Relaxed surfaces of ScRh6Ge4 (P-6m2)

Miller indices refer to the conventional cell with roughly a = 7.2 Å, c = 3.8 Å. A slab's termination, or an adsorbate's site, needn't be the most stable one. Unless it was free, the lattice is the bulk crystal's, which may come from another functional.

A (20-21) slab (20 Ge, 30 Rh and 5 Sc atoms), relaxed in r2SCAN with the first 16 atoms held:
55
Lattice="7.1598 0 0 3.5799 9.7028 0 0 0 25.8936" pbc="T T F"
Ge 5.074 7.945 10.896
Ge 9.246 7.945 10.896
Ge 7.16 2.766 11.29
Ge 3.58 4.42 12.219
Rh 3.58 1.898 12.335
Rh 3.58 8.878 12.692
Rh 5.053 6.398 12.757
Rh 9.267 6.398 12.757
Sc 7.16 8.611 13.014
Rh 1.427 3.625 13.175
Rh 5.732 3.625 13.175
Ge 1.494 1.112 13.28
Ge 5.666 1.112 13.28
Ge 7.16 5.636 13.674
Ge 3.58 7.29 14.604
Rh 3.58 4.768 14.72
Ge 7.16 8.369 7.486
Rh 7.16 5.859 7.865
Rh 2.198 0.684 8.039
Rh 4.962 0.684 8.039
Rh 3.58 3.116 7.992
Ge 2.185 5.076 8.36
Ge 4.975 5.076 8.36
Sc 7.16 2.871 8.528
Rh 5.021 7.585 8.513
Rh 9.299 7.585 8.513
Ge 3.58 9.604 8.692
Ge 3.58 1.553 9.875
Rh 7.16 8.763 9.97
Rh 2.092 3.537 10.329
Rh 5.068 3.537 10.329
Rh 3.58 5.964 10.301
Sc 7.16 5.787 10.451
Rh 1.41 0.741 10.773
Rh 5.75 0.741 10.773
Rh 7.16 2.019 15.08
Rh 5.026 9.286 15.161
Rh 9.293 9.286 15.161
Sc 3.58 1.772 15.476
Ge 5.701 3.989 15.641
Ge 8.619 3.989 15.641
Rh 5.722 6.489 15.569
Rh 8.598 6.489 15.569
Ge 7.16 8.498 16.038
Ge 7.16 0.561 17.15
Rh 3.58 7.656 17.106
Sc 3.58 4.875 17.367
Rh 1.524 2.538 17.523
Rh 5.636 2.538 17.523
Rh 7.16 4.953 17.482
Rh 5.759 9.422 17.831
Rh 8.56 9.422 17.831
Ge 5.74 6.959 18.045
Ge 8.579 6.959 18.045
Ge 3.58 1.66 18.4

A (20-21) slab (40 Ge, 60 Rh and 10 Sc atoms), relaxed in r2SCAN with the first 44 atoms held:
110
Lattice="10.3422 0 0 -4.9567 13.4344 0 0 0 26.8232" pbc="T T F"
Ge 2.595 0.958 11.29
Ge 0.117 7.675 11.29
Ge 2.907 4.888 12.219
Ge 0.429 11.606 12.219
Rh 0.541 4.015 12.335
Rh -1.937 10.733 12.335
Rh 7.09 6.432 12.692
Rh 4.612 13.149 12.692
Rh 6.732 0.238 12.757
Rh 5.273 4.191 12.757
Rh 4.254 6.955 12.757
Rh 2.795 10.908 12.757
Sc 8.078 2.981 13.014
Sc 5.6 9.698 13.014
Rh 2.907 2.594 13.175
Rh 1.417 6.633 13.175
Rh 0.429 9.311 13.175
Rh -1.061 13.35 13.175
Ge 0.526 1.787 13.28
Ge -0.918 5.7 13.28
Ge -1.952 8.504 13.28
Ge -3.396 12.418 13.28
Ge 5.288 1.951 13.674
Ge 2.81 8.668 13.674
Ge 5.6 5.882 14.604
Ge 3.122 12.599 14.604
Rh 3.234 5.009 14.72
Rh 0.755 11.726 14.72
Rh 1.919 0.708 15.077
Rh 9.425 1.232 15.142
Rh 7.966 5.185 15.142
Rh -0.559 7.425 15.077
Rh 6.946 7.949 15.142
Rh 5.488 11.902 15.142
Sc 0.429 3.974 15.399
Sc -2.049 10.691 15.399
Rh 6.588 0.909 15.56
Rh 5.6 3.588 15.56
Rh 4.11 7.626 15.56
Rh 3.122 10.305 15.56
Ge 3.219 2.78 15.665
Ge 1.775 6.694 15.665
Ge 0.741 9.498 15.665
Ge -0.703 13.411 15.665
Ge 5.384 9.611 7.481
Rh 2.984 8.71 7.821
Rh -0.022 2.233 8.042
Rh 1.766 4.369 8.015
Rh -2.575 9.043 8.029
Rh -0.791 11.237 7.998
Rh -3.565 11.604 8.034
Rh -0.945 5.045 8.059
Rh 5.922 2.187 8.244
Ge 1.487 10.491 8.346
Ge 4.085 3.726 8.42
Ge 3.069 6.396 8.357
Ge 0.467 13.271 8.419
Sc 2.345 1.258 8.525
Rh 5.37 7.369 8.516
Sc 0.244 7.491 8.506
Rh 3.865 11.27 8.526
Rh 7.889 0.52 8.567
Rh 6.41 4.74 8.571
Ge 7.782 6.746 8.691
Ge 5.26 13.319 8.713
Rh 8.137 2.996 9.859
Ge 0.163 3.869 9.865
Ge -2.253 10.618 9.868
Rh 5.754 9.754 9.988
Rh 4.368 5.426 10.295
Rh 1.566 5.952 10.342
Rh 0.113 9.903 10.336
Rh 1.866 12.122 10.274
Rh 2.592 3.207 10.373
Sc 2.964 8.722 10.402
Rh -0.922 12.694 10.361
Sc 5.318 1.957 10.674
Rh 0.187 1.58 10.767
Rh -1.314 5.631 10.773
Rh -2.262 8.295 10.782
Rh -3.772 12.37 10.779
Ge 8.165 0.802 10.913
Ge 6.738 4.685 10.921
Ge 5.702 7.503 10.907
Ge 4.244 11.428 10.907
Ge 5.489 9.658 16.05
Ge 7.97 2.939 16.052
Ge 0.526 0.201 17.118
Rh 5.939 6.006 17.088
Ge -1.99 6.893 17.106
Rh 3.464 12.727 17.089
Sc 3.344 5.01 17.394
Sc 0.848 11.797 17.39
Rh 4.651 1.718 17.486
Rh 1.862 2.296 17.54
Rh 2.224 8.45 17.503
Rh -2.044 12.914 17.546
Rh 0.382 6.197 17.584
Rh -0.632 8.968 17.586
Rh 9.315 1.928 17.83
Rh 8.351 4.573 17.834
Rh 6.868 8.677 17.821
Rh 5.885 11.312 17.815
Ge 7.013 1.072 18.047
Ge 6.038 3.743 18.045
Ge 4.578 7.804 18.049
Ge 3.586 10.472 18.051
Ge 0.307 3.912 18.38
Ge -2.16 10.67 18.379
Ge 0.738 7.897 19.26

A (10-11) slab (16 Ge, 24 Rh and 4 Sc atoms), relaxed in r2SCAN with the first 16 atoms held:
44
Lattice="7.1598 0 0 3.5799 7.2368 0 0 0 27.5479" pbc="T T F"
Ge 5.074 5.842 11.841
Ge 9.246 5.842 11.841
Ge 3.58 2.077 11.929
Rh 1.427 1.013 12.57
Rh 5.732 1.013 12.57
Rh 2.107 3.768 13.089
Rh 5.053 3.768 13.089
Ge 7.16 2.747 13.703
Rh 3.58 6.131 13.844
Sc 7.16 5.772 14.06
Rh 3.58 1.582 14.404
Ge 1.494 0.529 15.038
Ge 5.666 0.529 15.038
Ge 3.58 4.001 15.126
Rh 5.732 2.937 15.767
Rh 8.587 2.937 15.767
Rh 3.58 2.272 7.558
Sc 7.16 2.099 8.171
Rh 7.16 4.781 8.276
Ge 2.206 3.974 8.543
Ge 4.954 3.974 8.543
Ge 3.58 0.07 8.662
Rh 5.022 6.29 9.426
Rh 9.298 6.29 9.426
Rh 2.09 1.827 9.845
Rh 5.07 1.827 9.845
Ge 7.16 0.74 10.561
Rh 3.58 4.163 10.636
Sc 7.16 3.923 10.818
Rh 7.16 6.907 11.193
Rh 5.016 5.708 16.291
Rh 9.303 5.708 16.291
Ge 7.16 4.662 16.845
Rh 7.16 0.832 17.069
Sc 3.58 0.487 17.324
Rh 3.58 3.498 17.544
Ge 1.47 2.486 18.272
Ge 5.69 2.486 18.272
Ge 3.58 5.972 18.502
Rh 5.736 4.816 18.807
Rh 8.584 4.816 18.807
Rh 1.753 0.34 19.243
Rh 5.407 0.34 19.243
Ge 7.16 6.289 20.061

A (10-10) slab (16 Ge, 24 Rh and 4 Sc atoms), relaxed in r2SCAN with the first 14 atoms held:
44
Lattice="7.1598 0 0 0 7.4631 0 0 0 27.3011" pbc="T T F"
Ge 1.494 1.866 12.446
Ge 5.666 1.866 12.446
Ge 1.494 5.597 12.446
Ge 5.666 5.597 12.446
Rh 0 0 13.232
Rh 0 3.732 13.232
Sc 3.58 0 13.651
Sc 3.58 3.732 13.651
Rh 1.473 1.866 14.867
Rh 5.687 1.866 14.867
Rh 1.473 5.597 14.867
Rh 5.687 5.597 14.867
Ge 0 0 15.717
Ge 0 3.732 15.717
Sc 0 0 8.149
Rh 2.099 1.773 8.735
Rh 5.06 1.773 8.735
Rh 2.099 5.69 8.735
Rh 5.06 5.69 8.735
Ge 3.58 3.732 9.266
Ge 3.58 0 9.367
Ge 0 2.012 9.923
Ge 0 5.452 9.923
Rh 1.408 0 10.785
Rh 5.751 0 10.785
Rh 1.53 3.732 10.786
Rh 5.63 3.732 10.786
Rh 3.58 1.82 11.21
Rh 3.58 5.643 11.21
Ge 3.58 1.872 16.091
Ge 3.58 5.592 16.091
Rh 2.14 0 16.959
Rh 5.02 0 16.959
Rh 2.134 3.732 16.975
Rh 5.026 3.732 16.975
Rh 0 1.836 17.438
Rh 0 5.627 17.438
Ge 2.109 1.814 18.729
Ge 5.051 1.814 18.729
Ge 2.109 5.649 18.729
Ge 5.051 5.649 18.729
Sc 0 3.732 19.084
Rh 3.58 0 19.394
Rh 3.58 3.732 19.367

A (11-21) slab (16 Ge, 24 Rh and 4 Sc atoms), relaxed in r2SCAN with the first 19 atoms held:
44
Lattice="8.0738 0 0 -1.45 7.9426 0 0 0 24.4319" pbc="T T F"
Ge 6.624 1.488 10.262
Sc 3.449 4.136 10.262
Rh -0.991 7.839 10.262
Ge 2.587 1.222 10.475
Rh 0.719 2.761 10.491
Rh 0.275 5.497 11.292
Rh 6.18 3.612 11.554
Ge 2.462 6.712 11.554
Rh 4.715 1.14 11.815
Rh 7.486 1.195 12.617
Ge -0.188 7.576 12.632
Rh 2.183 1.965 12.845
Ge 0.275 3.556 12.845
Sc 5.174 6.204 12.845
Ge 4.312 3.29 13.059
Rh 2.443 4.829 13.074
Rh 1.999 7.565 13.875
Ge 5.637 0.838 14.137
Rh -0.169 5.68 14.137
Ge 4.668 3.407 7.448
Ge 3.463 7.192 7.684
Rh 2.761 4.749 7.847
Rh 5.422 5.714 7.783
Ge -0.651 7.057 7.867
Rh 7.019 0.683 7.963
Sc 1.325 2.049 8.097
Rh 6.715 3.342 8.677
Rh 4.442 1.482 8.849
Ge 0.623 4.7 8.898
Rh 1.474 7.028 9.119
Rh 4.293 7.071 10.028
Ge 6.173 5.5 10.06
Rh 6.443 3.209 14.376
Rh 1.103 3.275 15.199
Sc 0.508 0.269 15.303
Ge 3.028 1.804 15.341
Rh 3.949 4.085 15.322
Ge 2.067 5.599 15.502
Rh 4.192 6.941 15.644
Ge 5.981 5.395 15.694
Rh 5.293 1.584 16.355
Rh 1.37 7.679 16.54
Ge 7.252 2.984 16.702
Rh -0.021 5.305 16.832

A (30-31) slab (24 Ge, 36 Rh and 6 Sc atoms), relaxed in r2SCAN with the first 26 atoms held:
66
Lattice="7.1598 0 0 3.5799 12.7972 0 0 0 26.3671" pbc="T T F"
Rh 3.58 6.335 11.066
Rh 5.732 8.189 11.569
Rh 8.587 8.189 11.569
Ge 7.16 10.258 11.685
Rh 7.16 3.727 11.924
Ge 5.666 5.74 12.141
Ge 8.654 5.74 12.141
Sc 3.58 3.524 12.29
Ge 3.58 12.056 12.29
Rh 1.473 1.303 12.45
Rh 5.687 1.303 12.45
Rh 3.58 9.599 12.874
Rh 5.732 11.454 13.377
Rh 8.587 11.454 13.377
Ge 3.58 0.725 13.493
Rh 7.16 6.991 13.732
Ge 5.666 9.004 13.949
Ge 8.654 9.004 13.949
Ge 7.16 2.523 14.098
Sc 3.58 6.788 14.098
Rh 1.473 4.567 14.258
Rh 5.687 4.567 14.258
Rh 7.16 0.067 14.682
Rh 2.152 1.921 15.185
Rh 5.007 1.921 15.185
Ge 3.58 3.989 15.301
Rh 3.58 0.65 8.342
Rh 3.58 10.209 8.408
Ge 5.263 12.019 8.576
Ge 9.057 12.019 8.576
Ge 3.58 5.523 8.687
Rh 2.181 7.66 8.871
Rh 4.979 7.66 8.871
Sc 7.16 9.634 9.045
Rh 3.58 3.087 9.429
Ge 7.16 6.908 9.698
Rh 1.468 4.943 9.846
Rh 5.692 4.943 9.846
Rh 7.16 0.419 10.039
Ge 1.411 2.466 10.23
Ge 5.749 2.466 10.23
Ge 3.58 8.793 10.501
Sc 3.58 0.198 10.743
Rh 5.054 10.813 10.66
Rh 9.265 10.813 10.66
Rh 7.16 10.247 15.528
Ge 5.691 12.279 15.717
Ge 8.628 12.279 15.717
Ge 7.16 5.83 15.974
Rh 5.692 7.847 16.08
Rh 8.628 7.847 16.08
Sc 3.58 9.947 16.232
Rh 7.16 3.312 16.473
Rh 2.157 5.165 16.902
Rh 5.003 5.165 16.902
Ge 3.58 7.105 17.215
Sc 7.16 0.661 17.281
Rh 3.58 0.815 17.36
Ge 2.15 2.822 17.553
Ge 5.01 2.822 17.553
Ge 7.16 9.232 17.756
Rh 5.685 11.373 17.889
Rh 8.635 11.373 17.889
Rh 4.891 8.842 18.436
Rh 9.428 8.842 18.436
Ge 3.58 10.883 18.96

A (21-31) slab (24 Ge, 36 Rh and 6 Sc atoms), relaxed in r2SCAN with the first 25 atoms held:
66
Lattice="8.0738 0 0 0.2747 10.3385 0 0 0 26.8369" pbc="T T F"
Ge 4.312 5.175 11.324
Rh 7.486 3.036 11.419
Rh 2.183 3.839 11.448
Ge 1.262 1.528 11.824
Rh 7.905 7.759 11.771
Sc 6.624 0.253 12.374
Rh 6.44 5.431 12.642
Rh 4.168 9.317 12.939
Rh 3.449 1.828 13.031
Ge 5.637 3.071 12.981
Ge 1.999 8.028 13.035
Ge 6.036 7.823 13.308
Rh 1.137 5.684 13.404
Rh 3.908 6.487 13.433
Rh 1.281 0.068 13.755
Ge 2.987 4.176 13.809
Sc 0.275 2.901 14.358
Rh 8.164 8.079 14.626
Rh 5.618 1.627 14.923
Ge 3.449 0.337 15.02
Rh 5.174 4.476 15.016
Ge 7.361 5.718 14.965
Ge 7.486 0.133 15.293
Rh 2.862 8.332 15.389
Rh 5.633 9.135 15.418
Rh 4.473 3.296 8.008
Ge 6.254 6.635 8.006
Rh 4.768 8.443 8.179
Sc 3.341 5.392 8.72
Rh 2.974 0.203 8.875
Ge 2.446 8.187 8.921
Ge 6.614 2.609 9.027
Rh 0.617 4.045 9.024
Rh 0.32 6.882 9.069
Ge 2.485 2.564 9.16
Rh 5.688 0.27 9.382
Rh 0.388 1.151 9.589
Rh 6.137 5.017 9.724
Ge 7.867 9.194 9.727
Sc 5.132 7.868 10.563
Rh 4.688 2.743 10.672
Ge 3.924 0.428 11.03
Ge 0.256 5.386 11.04
Rh 2.433 6.694 10.959
Rh 1.967 9.497 11.055
Rh 3.001 2.706 15.753
Ge 4.736 6.792 15.798
Rh 1.576 0.355 16.598
Sc 1.986 5.447 16.617
Rh 7.313 4.308 16.907
Ge 0.982 8.315 16.862
Ge 5.201 3.016 17.078
Rh 6.859 7.213 17.069
Rh 7.108 1.459 17.299
Ge 1.09 2.716 17.309
Rh 4.317 0.639 17.387
Rh 4.823 5.414 17.83
Sc 3.645 8.408 17.931
Ge 6.528 9.567 17.855
Rh 3.222 3.11 18.481
Rh 1.256 6.955 18.817
Ge 2.386 0.839 18.926
Ge 7.022 5.714 18.934
Rh 0.799 9.604 18.851
Rh 0.872 4.319 19.14
Ge 3.018 5.405 19.389

A (11-22) slab (28 Ge, 42 Rh and 7 Sc atoms), relaxed in r2SCAN:
77
Lattice="8.0738 0 0 0 12.4011 0 0 0 26.7748" pbc="T T F"
Ge 7.792 4.759 7.473
Rh 7.407 7.106 7.849
Rh 3.011 3.209 8.024
Ge 1.513 8.173 8.406
Rh 5.852 3.842 8.524
Rh 1.664 5.722 8.548
Ge 5.739 8.643 8.508
Sc 1.875 0.203 8.862
Rh 0.54 3.232 9.116
Ge 4.46 11.298 9.144
Rh 4.409 1.254 9.166
Ge 3.924 5.068 9.258
Rh 3.8 7.514 9.312
Rh 7.809 9.477 9.474
Rh 2.54 10.024 9.863
Ge 6.662 2.037 9.962
Sc 6.577 6.067 10.081
Rh 6.59 11.995 10.107
Ge 2.661 2.482 10.246
Rh 5.27 9.564 10.734
Ge 1.247 5.004 10.813
Rh 1.269 7.442 10.771
Ge 0.703 11.158 11.014
Rh 0.739 1.19 11.052
Rh 4.787 3.369 11.127
Rh 7.477 3.767 11.721
Rh 3.471 5.818 11.661
Ge 3.424 8.298 11.666
Ge 7.449 8.614 11.74
Sc 3.445 12.336 11.827
Rh 6.198 1.25 12.378
Rh 2.179 3.349 12.437
Ge 6.169 11.216 12.411
Ge 5.632 5.061 12.732
Rh 5.589 7.473 12.729
Rh 1.543 9.524 12.7
Ge 0.275 2.073 13.387
Ge 4.312 2.397 13.387
Sc 0.275 6.205 13.387
Rh 4.312 10.001 13.387
Rh 0.275 11.983 13.387
Ge 2.991 5.061 14.042
Rh 3.035 7.473 14.046
Rh 7.08 9.524 14.075
Rh 6.445 3.349 14.338
Rh 2.425 1.25 14.397
Ge 2.454 11.216 14.363
Sc 5.178 12.336 14.947
Ge 1.174 8.614 15.035
Rh 1.147 3.767 15.054
Rh 5.153 5.818 15.113
Ge 5.199 8.298 15.109
Rh 3.836 3.369 15.648
Rh 7.884 1.19 15.723
Ge 7.92 11.158 15.761
Ge 7.376 5.004 15.962
Rh 7.354 7.442 16.003
Rh 3.353 9.564 16.041
Ge 5.962 2.482 16.529
Sc 2.046 6.067 16.694
Rh 2.033 11.995 16.668
Ge 1.962 2.037 16.813
Rh 6.083 10.024 16.912
Rh 0.814 9.477 17.301
Ge 4.699 5.068 17.517
Rh 4.823 7.514 17.462
Rh 4.215 1.254 17.609
Ge 4.163 11.298 17.631
Rh 0.009 3.232 17.659
Sc 6.748 0.203 17.913
Rh 6.959 5.722 18.227
Rh 2.771 3.842 18.251
Ge 2.884 8.643 18.267
Ge 7.11 8.173 18.369
Rh 5.612 3.209 18.751
Rh 1.216 7.106 18.926
Ge 0.832 4.759 19.301
